Relaxed structures from a DFT study of an adlayer of dmap on Si-terminated NiSi2(111)

They can include metastable forms and reference structures, such as a clean host or a free molecule. Learned potentials proposed many of the starting structures, and made any amorphous part.

A slab (C25H60N5Ni36O5Si72), relaxed in rev-vdW-DF2 with the first 54 atoms held:
203
Lattice="11.5344 0 0 -5.7672 9.9891 0 0 0 32.5" pbc="T T F"
Si 0 2.22 6
Si 3.845 2.22 6
Si 7.69 2.22 6
Si -1.922 5.55 6
Si 1.922 5.55 6
Si 5.767 5.55 6
Si -3.845 8.879 6
Si 0 8.879 6
Si 3.845 8.879 6
Ni 1.922 1.11 6.785
Ni 5.767 1.11 6.785
Ni 9.612 1.11 6.785
Ni 0 4.44 6.785
Ni 3.845 4.44 6.785
Ni 7.69 4.44 6.785
Ni -1.922 7.769 6.785
Ni 1.922 7.769 6.785
Ni 5.767 7.769 6.785
Si 0 0 7.57
Si 3.845 0 7.57
Si 7.69 0 7.57
Si -1.922 3.33 7.57
Si 1.922 3.33 7.57
Si 5.767 3.33 7.57
Si -3.845 6.659 7.57
Si 0 6.659 7.57
Si 3.845 6.659 7.57
Si 1.922 1.11 9.139
Si 5.767 1.11 9.139
Si 9.612 1.11 9.139
Si 0 4.44 9.139
Si 3.845 4.44 9.139
Si 7.69 4.44 9.139
Si -1.922 7.769 9.139
Si 1.922 7.769 9.139
Si 5.767 7.769 9.139
Ni 0 0 9.924
Ni 3.845 0 9.924
Ni 7.69 0 9.924
Ni -1.922 3.33 9.924
Ni 1.922 3.33 9.924
Ni 5.767 3.33 9.924
Ni -3.845 6.659 9.924
Ni 0 6.659 9.924
Ni 3.845 6.659 9.924
Si 0 2.22 10.709
Si 3.845 2.22 10.709
Si 7.69 2.22 10.709
Si -1.922 5.55 10.709
Si 1.922 5.55 10.709
Si 5.767 5.55 10.709
Si -3.845 8.879 10.709
Si 0 8.879 10.709
Si 3.845 8.879 10.709
Si -1.894 3.309 12.296
Si 1.955 3.316 12.281
Si 5.808 3.303 12.291
Si -3.819 6.643 12.283
Si 0.015 6.644 12.291
Si 3.874 6.655 12.291
Si -5.743 9.981 12.291
Si -1.895 9.967 12.277
Si 1.95 9.971 12.298
Ni 0.04 2.213 13.04
Ni 3.882 2.188 13.043
Ni -1.908 5.529 13.048
Ni 1.945 5.544 13.023
Ni 5.802 5.529 13.04
Ni -3.816 8.863 13.04
Ni 0.022 8.864 13.039
Ni 3.873 8.872 13.049
Ni 7.728 2.193 13.054
Si 3.864 4.428 13.805
Si 1.945 1.086 13.861
Si 5.817 1.082 13.885
Si 9.658 1.101 13.899
Si 0.022 4.434 13.861
Si 7.722 4.404 13.889
Si -1.892 7.747 13.86
Si 1.947 7.764 13.869
Si 5.793 7.758 13.852
Si 3.9 2.163 15.425
Si 5.805 5.525 15.45
Si 1.947 5.564 15.447
Si -3.807 8.85 15.448
Si 0.058 2.203 15.479
Si -1.884 5.498 15.496
Si 0.045 8.838 15.489
Si 3.902 8.873 15.539
Si 7.784 2.153 15.551
Ni 0.04 4.436 16.131
Ni 3.87 4.418 16.06
Ni -1.882 7.723 16.137
Ni 5.814 7.737 16.125
Ni 1.962 7.764 16.134
Ni 1.979 1.067 16.153
Ni 5.836 1.065 16.174
Ni 9.726 1.098 16.176
Ni 7.718 4.375 16.182
Si 1.973 3.332 16.781
Si 7.718 6.608 16.843
Si 5.735 3.303 16.886
Si -1.874 9.94 16.888
Si 3.854 6.636 16.973
Si -1.852 3.32 17.125
Si 0.067 6.65 17.095
Si -5.7 9.94 17.119
Si 2.062 9.931 17.088
O 8.15 0.087 18.727
H 5.986 5.407 18.672
O 3.843 6.605 18.657
O -1.885 3.508 18.812
O 0.157 6.761 18.765
O -5.667 9.936 18.803
H 7.004 1.901 18.938
H 0.84 2.34 18.873
H 3.438 2.791 18.897
N 5.488 3.382 18.867
H 3.185 4.697 19.034
H -2.471 7.233 18.959
H 4.625 1.487 19.101
H 7.571 3.567 19.141
H 0.512 4.073 19.143
H 6.662 7.233 19.157
H -0.137 9.52 19.236
C 5.353 4.799 19.337
H -3.725 9.382 19.312
C 4.394 2.524 19.366
C 6.774 2.867 19.397
C 3.936 5.402 19.427
H 10.217 1.707 19.644
C 0.392 3.066 19.564
H -1.092 5.363 19.647
H 2.011 8.234 19.603
C -4.75 9.32 19.732
C -1.097 2.776 19.789
C -0.727 6.379 19.853
C -1.944 7.272 19.922
C 1.915 9.304 19.852
C 6.378 7.883 19.992
H 5.286 7.843 20.085
H -1.708 8.32 20.129
C 0.47 9.644 20.146
H 5.816 4.83 20.334
H 6.147 0.684 20.511
H 4.327 2.632 20.46
H 6.715 2.753 20.489
H 0.964 3.035 20.505
H 8.2 4.801 20.616
H -2.633 6.909 20.691
H 3.864 9.378 20.698
H 3.531 0.401 20.775
H 1.037 1.182 20.882
H 0.895 5.518 20.902
C 3.619 5.722 20.884
H 6.854 7.518 20.914
H 0.064 8.981 20.914
H 2.778 6.416 20.965
C 2.849 9.649 21.02
C 0.959 0.099 21.064
C 0.188 6.338 21.094
H 8.599 0.759 21.177
H 0.801 7.255 21.151
C -1.36 3.176 21.254
H 3.374 4.794 21.429
H 4.49 6.176 21.378
H -0.882 4.147 21.462
H 5.741 9.904 21.516
C 8.184 4.497 21.669
C 3.209 0.447 21.823
H -0.783 2.421 21.815
N 8.821 3.188 21.832
H 7.136 4.44 22.009
N -3.765 9.652 22.001
H 3.055 1.521 22.092
H -2.834 5.275 22.261
N 2.525 8.914 22.258
N -0.442 6.049 22.39
H -1.881 7.61 22.377
H 4.433 8.026 22.368
H 4.021 0.051 22.45
H 0.724 9.968 22.639
H 0.956 4.553 22.885
C -1.115 7.175 23.028
C 3.711 8.54 23.013
C 1.631 9.637 23.156
C 8.918 2.93 23.267
C 0.536 5.479 23.307
H -0.411 7.978 23.325
H 9.403 1.961 23.448
C -4.201 9.692 23.387
H 1.38 6.173 23.523
H -5.053 9.016 23.536
H 4.218 9.421 23.472
H 7.883 0.54 23.6
H 1.264 0.726 23.716
H 7.91 2.905 23.71
H -2.029 3.714 23.797
H 3.43 7.858 23.832
H -1.618 6.817 23.942
H 1.335 8.976 23.985
H -3.379 9.359 24.039
H 0.045 5.229 24.262

A slab (C25H60N5Ni36O5Si72), relaxed in rev-vdW-DF2 with the first 54 atoms held:
203
Lattice="11.5344 0 0 -5.7672 9.9891 0 0 0 32.5" pbc="T T F"
Si 0 2.22 6
Si 3.845 2.22 6
Si 7.69 2.22 6
Si -1.922 5.55 6
Si 1.922 5.55 6
Si 5.767 5.55 6
Si -3.845 8.879 6
Si 0 8.879 6
Si 3.845 8.879 6
Ni 1.922 1.11 6.785
Ni 5.767 1.11 6.785
Ni 9.612 1.11 6.785
Ni 0 4.44 6.785
Ni 3.845 4.44 6.785
Ni 7.69 4.44 6.785
Ni -1.922 7.769 6.785
Ni 1.922 7.769 6.785
Ni 5.767 7.769 6.785
Si 0 0 7.57
Si 3.845 0 7.57
Si 7.69 0 7.57
Si -1.922 3.33 7.57
Si 1.922 3.33 7.57
Si 5.767 3.33 7.57
Si -3.845 6.659 7.57
Si 0 6.659 7.57
Si 3.845 6.659 7.57
Si 1.922 1.11 9.139
Si 5.767 1.11 9.139
Si 9.612 1.11 9.139
Si 0 4.44 9.139
Si 3.845 4.44 9.139
Si 7.69 4.44 9.139
Si -1.922 7.769 9.139
Si 1.922 7.769 9.139
Si 5.767 7.769 9.139
Ni 0 0 9.924
Ni 3.845 0 9.924
Ni 7.69 0 9.924
Ni -1.922 3.33 9.924
Ni 1.922 3.33 9.924
Ni 5.767 3.33 9.924
Ni -3.845 6.659 9.924
Ni 0 6.659 9.924
Ni 3.845 6.659 9.924
Si 0 2.22 10.709
Si 3.845 2.22 10.709
Si 7.69 2.22 10.709
Si -1.922 5.55 10.709
Si 1.922 5.55 10.709
Si 5.767 5.55 10.709
Si -3.845 8.879 10.709
Si 0 8.879 10.709
Si 3.845 8.879 10.709
Si -1.888 3.308 12.281
Si 1.949 3.318 12.294
Si 5.782 3.319 12.279
Si -3.819 6.643 12.294
Si 0.022 6.646 12.286
Si 3.874 6.646 12.294
Si -5.732 9.971 12.296
Si -1.911 9.985 12.29
Si 1.943 9.974 12.277
Ni 7.708 2.206 13.03
Ni -1.893 5.521 13.044
Ni 1.949 5.541 13.042
Ni 5.794 5.531 13.047
Ni -3.819 8.86 13.042
Ni 0.014 8.876 13.036
Ni 3.871 8.87 13.039
Ni 0.038 2.196 13.055
Ni 3.866 2.213 13.056
Si 9.64 1.099 13.827
Si 7.712 4.426 13.849
Si -1.904 7.749 13.847
Si 1.945 7.76 13.833
Si 1.957 1.083 13.918
Si 5.779 1.101 13.859
Si 0.044 4.415 13.869
Si 3.863 4.432 13.888
Si 5.792 7.756 13.877
Si 7.717 2.202 15.408
Si 0.013 8.875 15.442
Si 0.083 2.172 15.514
Si 3.87 2.209 15.514
Si -1.855 5.497 15.451
Si 1.985 5.54 15.488
Si 5.818 5.535 15.494
Si 3.898 8.858 15.479
Si -3.791 8.836 15.555
Ni 5.8 1.106 16.142
Ni 9.639 1.107 16.084
Ni 7.747 4.399 16.126
Ni -1.869 7.706 16.107
Ni 5.797 7.747 16.141
Ni 1.946 7.778 16.092
Ni 1.993 1.053 16.2
Ni 0.083 4.399 16.151
Ni 3.886 4.445 16.166
Si 1.961 9.974 16.847
Si -1.869 3.296 16.881
Si 5.797 3.331 16.902
Si 0.062 6.635 16.872
Si -3.804 6.616 16.995
Si 5.775 9.963 17.029
Si 1.993 3.28 17.078
Si 3.853 6.672 17.057
Si -1.82 9.899 17.091
O 11.016 0.059 18.606
O 7.558 6.536 18.624
O 1.93 3.142 18.733
O 3.448 6.68 18.669
O -1.541 9.495 18.69
H -1.622 5.131 18.964
H 2.01 0.411 19.216
H 6.153 1.536 19.182
H 0.11 1.898 19.326
H -1.343 6.859 19.342
H 3.618 8.651 19.299
H 4.316 4.262 19.358
H 2.015 5.125 19.355
H 5.83 7.567 19.45
H 0.923 9.876 19.596
C -0.014 0.866 19.692
C -1.837 5.939 19.682
C 3.701 7.639 19.726
H 7.865 4.006 19.771
C 2.197 4.121 19.767
C -3.327 6.136 19.832
C 4.575 0.216 19.898
C 6.008 0.704 19.885
H 3.891 1.074 19.991
C 1.337 0.315 20.077
C 3.648 3.989 20.187
H 6.431 4.963 20.194
C 5.099 7.399 20.245
H -4.505 9.24 20.335
C 7.523 4.873 20.366
H 9.653 1.545 20.52
H 3.856 2.95 20.475
H -3.515 6.97 20.53
H 1.683 7.88 20.489
H 0.194 4.043 20.562
H 5.182 6.358 20.579
H -1.428 5.64 20.655
C 10.472 0.871 20.825
C 2.641 7.452 20.83
H 1.768 0.864 20.921
H 6.275 1.036 20.896
C 1.219 3.843 20.918
H -0.799 8.331 20.858
H 3.861 4.64 21.046
H 2.473 6.378 20.999
H -2.494 8.859 20.965
C -1.443 9.209 21.04
H 4.263 9.857 20.951
H 5.318 8.051 21.099
H 1.243 2.773 21.171
H 7.408 2.555 21.565
N 7.826 4.598 21.776
H 0.202 6.239 21.767
H 1.771 9.746 21.935
H 4.319 1.768 22.049
N -0.499 1.352 22.098
H 6.001 3.528 22.096
N 1.502 4.637 22.125
N 3.06 8.094 22.086
H -1.727 3.067 22.189
C 7.104 3.405 22.19
H -5.167 9.565 22.447
N -1.13 9.701 22.382
C 0.412 5.494 22.549
H -3.399 6.578 22.471
H 4.188 6.396 22.631
H 2.895 0.922 22.736
C 4.006 0.971 22.735
C 7.52 5.696 22.687
H 6.451 6.001 22.662
C 2.094 9.001 22.67
C 10.14 2.234 22.825
H -0.531 4.951 22.775
H 2.982 3.368 22.9
C -0.044 0.286 22.98
C 3.574 7.178 23.092
H -1.011 7.73 23.11
H 1.189 8.489 23.057
H 9.239 1.705 23.208
H 7.337 3.165 23.238
C 2.05 3.853 23.219
H -2.574 8.533 23.448
C -1.472 8.691 23.371
H 4.88 9.704 23.423
H 0.712 6.043 23.455
H 2.556 9.536 23.517
H 1.36 3.063 23.585
H 4.327 1.26 23.748
H -0.868 2.655 23.697
H 7.756 5.374 23.713
H 2.768 6.679 23.671
H 0.542 0.722 23.807
H 4.205 7.727 23.813
H 2.292 4.516 24.063
H -1.105 8.997 24.363

A slab (C30H72N6Ni36O6Si72), relaxed in rev-vdW-DF2 with the first 54 atoms held:
222
Lattice="11.5344 0 0 -5.7672 9.9891 0 0 0 32.5" pbc="T T F"
Si 0 2.22 6
Si 3.845 2.22 6
Si 7.69 2.22 6
Si -1.922 5.55 6
Si 1.922 5.55 6
Si 5.767 5.55 6
Si -3.845 8.879 6
Si 0 8.879 6
Si 3.845 8.879 6
Ni 1.922 1.11 6.785
Ni 5.767 1.11 6.785
Ni 9.612 1.11 6.785
Ni 0 4.44 6.785
Ni 3.845 4.44 6.785
Ni 7.69 4.44 6.785
Ni -1.922 7.769 6.785
Ni 1.922 7.769 6.785
Ni 5.767 7.769 6.785
Si 0 0 7.57
Si 3.845 0 7.57
Si 7.69 0 7.57
Si -1.922 3.33 7.57
Si 1.922 3.33 7.57
Si 5.767 3.33 7.57
Si -3.845 6.659 7.57
Si 0 6.659 7.57
Si 3.845 6.659 7.57
Si 1.922 1.11 9.139
Si 5.767 1.11 9.139
Si 9.612 1.11 9.139
Si 0 4.44 9.139
Si 3.845 4.44 9.139
Si 7.69 4.44 9.139
Si -1.922 7.769 9.139
Si 1.922 7.769 9.139
Si 5.767 7.769 9.139
Ni 0 0 9.924
Ni 3.845 0 9.924
Ni 7.69 0 9.924
Ni -1.922 3.33 9.924
Ni 1.922 3.33 9.924
Ni 5.767 3.33 9.924
Ni -3.845 6.659 9.924
Ni 0 6.659 9.924
Ni 3.845 6.659 9.924
Si 0 2.22 10.709
Si 3.845 2.22 10.709
Si 7.69 2.22 10.709
Si -1.922 5.55 10.709
Si 1.922 5.55 10.709
Si 5.767 5.55 10.709
Si -3.845 8.879 10.709
Si 0 8.879 10.709
Si 3.845 8.879 10.709
Si -1.906 3.308 12.285
Si 1.952 3.309 12.296
Si 5.77 3.324 12.298
Si 0.016 6.638 12.285
Si 3.874 6.639 12.296
Si -3.842 6.654 12.298
Si -5.738 9.969 12.296
Si -1.92 9.983 12.298
Si 1.938 9.967 12.285
Ni 0.032 2.197 13.04
Ni 7.694 2.2 13.025
Ni -1.918 5.53 13.025
Ni 1.954 5.527 13.04
Ni 0.004 8.86 13.025
Ni 3.876 8.857 13.04
Ni 3.857 2.21 13.051
Ni 5.78 5.54 13.051
Ni -3.832 8.87 13.051
Si 9.634 1.092 13.814
Si 0.022 4.422 13.814
Si 1.944 7.752 13.814
Si 1.951 1.089 13.945
Si 5.761 1.093 13.861
Si 3.874 4.419 13.945
Si 7.684 4.423 13.861
Si 5.796 7.749 13.945
Si -1.929 7.753 13.861
Si 7.678 2.182 15.424
Si -1.934 5.512 15.424
Si -0.012 8.841 15.424
Si 0.07 2.181 15.482
Si 1.992 5.511 15.482
Si 3.914 8.84 15.482
Si 3.879 2.204 15.595
Si 5.802 5.534 15.595
Si -3.81 8.864 15.595
Ni 5.776 1.044 16.128
Ni 9.638 1.095 16.063
Ni 0.026 4.425 16.063
Ni 7.698 4.374 16.128
Ni -1.914 7.704 16.128
Ni 1.948 7.754 16.063
Ni 1.965 1.095 16.236
Ni 3.887 4.425 16.236
Ni 5.81 7.755 16.236
Si -1.878 3.3 16.796
Si 0.044 6.63 16.796
Si 1.967 9.959 16.796
Si 11.52 0.023 17.088
Si 5.835 3.228 17.137
Si 1.908 3.352 17.088
Si -3.777 6.558 17.137
Si 3.83 6.682 17.088
Si -1.854 9.888 17.137
O 11.031 0.157 18.678
O 1.42 3.486 18.678
O 3.341 6.817 18.678
O 5.89 2.806 18.76
O 7.812 6.136 18.76
O -1.8 9.465 18.76
H 6.696 0.345 19.03
H 8.618 3.675 19.029
H -0.994 7.004 19.03
H 2.076 1.031 19.209
H 4 4.36 19.209
H 5.921 7.691 19.208
H 8.245 1.945 19.261
H -1.369 5.274 19.261
H 0.554 8.604 19.261
H -0.131 2.034 19.475
H 1.792 5.363 19.474
H 3.713 8.694 19.474
C 8.132 2.951 19.695
C -1.481 6.28 19.696
C 0.442 9.61 19.695
C -0.012 0.976 19.762
C 1.911 4.306 19.762
C 3.832 7.636 19.762
C 6.665 3.274 19.889
C -2.948 6.604 19.889
C -1.025 9.933 19.889
C 1.434 0.636 20.003
H 4.593 1.03 19.961
H 3.454 2.87 20.007
C 3.357 3.966 20.003
H 6.515 4.36 19.961
H 5.376 6.2 20.005
C 5.278 7.296 20.002
H -3.098 7.69 19.96
H -4.236 9.53 20.006
H 8.642 2.968 20.664
H -0.971 6.296 20.664
H 0.952 9.625 20.664
H 9.619 0.901 20.764
H 0.008 4.231 20.762
H 1.929 7.561 20.763
C 10.67 0.665 21.002
H 1.766 1.028 20.971
C 1.058 3.995 21.001
H 3.688 4.358 20.97
C 2.98 7.325 21.001
H 5.61 7.687 20.97
H 5.068 2.504 21.128
H 6.989 5.836 21.128
H -2.622 9.164 21.128
H 6.561 1.569 21.213
C 6.161 2.587 21.175
H 1.098 2.917 21.201
H 8.481 4.9 21.215
C 8.081 5.919 21.175
H 3.02 6.247 21.201
H -1.129 8.229 21.214
C -1.53 9.247 21.175
H 4.943 9.577 21.203
H -1.359 3.232 21.821
H 0.563 6.561 21.821
H 2.486 9.891 21.822
H 3.533 1.676 21.951
H 5.456 5.005 21.951
H -4.158 8.336 21.951
N -0.422 1.387 22.205
N 1.501 4.717 22.204
N 3.423 8.046 22.205
N 6.576 3.282 22.4
N -3.038 6.614 22.4
N -1.114 9.942 22.4
C -1.304 2.464 22.603
C 0.618 5.793 22.603
C 2.541 9.123 22.604
C 3.693 0.973 22.778
H 9.204 2.118 22.822
C 5.616 4.302 22.778
H -0.408 5.447 22.822
C -3.998 7.634 22.778
H 1.515 8.777 22.823
H 2.396 3.008 23.025
H 4.318 6.337 23.025
H -5.295 9.668 23.028
H 2.708 0.541 23.055
H 4.631 3.87 23.056
H 6.551 7.202 23.056
H 7.335 1.5 23.234
H -2.278 4.832 23.234
H -0.355 8.161 23.234
C 1.83 3.885 23.349
C 3.752 7.214 23.35
C -0.094 0.556 23.351
C 6.811 2.41 23.545
H -0.914 2.945 23.513
C -2.803 5.742 23.545
H 1.009 6.274 23.513
C -0.88 9.07 23.545
H 2.932 9.603 23.514
H 4.062 1.542 23.644
H 5.985 4.871 23.644
H -3.629 8.203 23.643
H 10.551 0.198 23.913
H 0.94 3.526 23.912
H 2.863 6.855 23.912
H 0.529 1.13 24.058
H 5.876 2.097 24.053
H 2.452 4.458 24.057
H 7.797 5.429 24.054
H 4.374 7.787 24.057
H -1.815 8.757 24.053
H 7.428 2.938 24.291
H -2.185 6.271 24.291
H -0.263 9.598 24.291

A slab (C30H72N6Ni36O6Si72), relaxed in rev-vdW-DF2 with the first 54 atoms held:
222
Lattice="11.5344 0 0 -5.7672 9.9891 0 0 0 32.5" pbc="T T F"
Si 0 2.22 6
Si 3.845 2.22 6
Si 7.69 2.22 6
Si -1.922 5.55 6
Si 1.922 5.55 6
Si 5.767 5.55 6
Si -3.845 8.879 6
Si 0 8.879 6
Si 3.845 8.879 6
Ni 1.922 1.11 6.785
Ni 5.767 1.11 6.785
Ni 9.612 1.11 6.785
Ni 0 4.44 6.785
Ni 3.845 4.44 6.785
Ni 7.69 4.44 6.785
Ni -1.922 7.769 6.785
Ni 1.922 7.769 6.785
Ni 5.767 7.769 6.785
Si 0 0 7.57
Si 3.845 0 7.57
Si 7.69 0 7.57
Si -1.922 3.33 7.57
Si 1.922 3.33 7.57
Si 5.767 3.33 7.57
Si -3.845 6.659 7.57
Si 0 6.659 7.57
Si 3.845 6.659 7.57
Si 1.922 1.11 9.139
Si 5.767 1.11 9.139
Si 9.612 1.11 9.139
Si 0 4.44 9.139
Si 3.845 4.44 9.139
Si 7.69 4.44 9.139
Si -1.922 7.769 9.139
Si 1.922 7.769 9.139
Si 5.767 7.769 9.139
Ni 0 0 9.924
Ni 3.845 0 9.924
Ni 7.69 0 9.924
Ni -1.922 3.33 9.924
Ni 1.922 3.33 9.924
Ni 5.767 3.33 9.924
Ni -3.845 6.659 9.924
Ni 0 6.659 9.924
Ni 3.845 6.659 9.924
Si 0 2.22 10.709
Si 3.845 2.22 10.709
Si 7.69 2.22 10.709
Si -1.922 5.55 10.709
Si 1.922 5.55 10.709
Si 5.767 5.55 10.709
Si -3.845 8.879 10.709
Si 0 8.879 10.709
Si 3.845 8.879 10.709
Si -1.9 3.312 12.284
Si 1.958 3.312 12.296
Si 5.777 3.328 12.298
Si 0.023 6.641 12.284
Si 3.88 6.642 12.296
Si -3.835 6.658 12.298
Si -5.732 9.972 12.296
Si -1.913 9.988 12.298
Si 1.945 9.971 12.284
Ni 0.038 2.2 13.04
Ni 7.701 2.204 13.024
Ni -1.911 5.534 13.024
Ni 1.961 5.53 13.04
Ni 0.011 8.864 13.024
Ni 3.883 8.859 13.04
Ni 3.865 2.215 13.051
Ni 5.787 5.545 13.051
Ni -3.825 8.874 13.051
Si 9.641 1.096 13.813
Si 0.029 4.425 13.813
Si 1.951 7.755 13.813
Si 1.96 1.095 13.944
Si 5.769 1.098 13.858
Si 3.882 4.424 13.944
Si 7.692 4.428 13.859
Si -1.92 7.757 13.858
Si 5.805 7.754 13.943
Si 7.692 2.189 15.422
Si -1.92 5.519 15.423
Si 0.003 8.849 15.423
Si 0.083 2.188 15.481
Si 2.005 5.517 15.481
Si 3.928 8.847 15.481
Si 3.895 2.214 15.595
Si 5.817 5.544 15.595
Si -3.795 8.874 15.595
Ni 5.791 1.053 16.125
Ni 9.651 1.101 16.062
Ni 0.039 4.431 16.062
Ni 7.713 4.382 16.125
Ni -1.899 7.712 16.125
Ni 1.961 7.761 16.062
Ni 1.981 1.105 16.235
Ni 3.904 4.435 16.235
Ni 5.826 7.765 16.235
Si -1.865 3.306 16.793
Si 0.058 6.636 16.793
Si 1.98 9.966 16.793
Si 0.002 0.034 17.086
Si 5.854 3.236 17.133
Si 1.925 3.363 17.086
Si -3.758 6.566 17.133
Si 3.847 6.693 17.086
Si -1.836 9.896 17.133
O 11.057 0.176 18.678
O 1.445 3.505 18.678
O 3.367 6.835 18.678
O 5.917 2.813 18.756
O 7.839 6.143 18.756
O -1.773 9.472 18.756
H 6.727 0.355 19.029
H 8.649 3.685 19.029
H -0.963 7.015 19.029
H 2.107 1.051 19.198
H 4.03 4.381 19.199
H 5.952 7.71 19.198
H 8.272 1.955 19.26
H -1.34 5.284 19.259
H 0.582 8.614 19.26
H -0.1 2.054 19.469
H 1.822 5.384 19.469
H 3.745 8.714 19.469
C 8.16 2.961 19.693
C -1.452 6.291 19.693
C 0.47 9.62 19.693
C 0.019 0.996 19.758
C 1.942 4.326 19.758
C 3.864 7.656 19.758
C 6.692 3.286 19.883
C -2.92 6.616 19.883
C -0.998 9.945 19.883
C 1.466 0.656 19.994
H 4.62 1.043 19.951
H 3.487 2.89 19.999
C 3.389 3.986 19.994
H 6.543 4.372 19.951
H 5.409 6.22 19.998
C 5.311 7.315 19.994
H -3.07 7.702 19.952
H -4.203 9.55 19.998
H 8.666 2.977 20.664
H -0.946 6.307 20.664
H 0.976 9.636 20.664
H 9.655 0.922 20.766
H 0.043 4.253 20.766
H 1.965 7.582 20.766
C 10.707 0.688 21
H 1.8 1.049 20.961
C 1.095 4.018 21
H 3.723 4.379 20.961
C 3.017 7.348 21
H 5.645 7.708 20.961
H 5.095 2.523 21.125
H 7.017 5.853 21.125
H -2.595 9.182 21.125
H 6.585 1.584 21.21
C 6.187 2.603 21.17
H 1.136 2.94 21.203
H 8.507 4.913 21.21
C -3.425 5.933 21.17
H 3.059 6.27 21.203
H -1.105 8.243 21.21
C -1.503 9.263 21.17
H 4.981 9.599 21.203
H -1.329 3.25 21.811
H 0.593 6.58 21.811
H 2.516 9.91 21.811
H 3.562 1.691 21.945
H 5.484 5.02 21.945
H -4.128 8.35 21.945
N -0.38 1.413 22.2
N 1.542 4.743 22.2
N 3.465 8.072 22.2
N 6.608 3.299 22.393
N -3.005 6.629 22.393
N -1.082 9.958 22.393
C -1.262 2.49 22.599
C 0.66 5.82 22.599
C 2.582 9.149 22.6
C 3.727 0.99 22.774
H 9.25 2.143 22.833
C 5.649 4.32 22.773
H -0.362 5.473 22.833
C -3.963 7.649 22.773
H 1.56 8.802 22.833
H 2.445 3.04 23.023
H 4.368 6.37 23.023
H -5.245 9.698 23.023
H 2.743 0.559 23.058
H 4.666 3.888 23.058
H 6.588 7.218 23.058
H 7.375 1.521 23.225
H -2.237 4.851 23.225
H -0.315 8.18 23.225
C -0.048 0.584 23.346
C 1.875 3.914 23.346
C 3.798 7.244 23.346
C 6.847 2.428 23.537
H -0.863 2.98 23.5
C -2.765 5.758 23.537
H 1.059 6.31 23.501
C -0.842 9.087 23.537
H 2.981 9.639 23.501
H 4.1 1.562 23.636
H 6.023 4.892 23.635
H -3.589 8.221 23.635
H 10.6 0.224 23.911
H 0.988 3.553 23.911
H 2.911 6.883 23.911
H 5.915 2.112 24.048
H 7.837 5.442 24.048
H -1.775 8.771 24.048
H 0.574 1.162 24.052
H 2.496 4.492 24.052
H 4.419 7.822 24.052
H 7.464 2.959 24.282
H -2.148 6.289 24.282
H -0.225 9.618 24.282
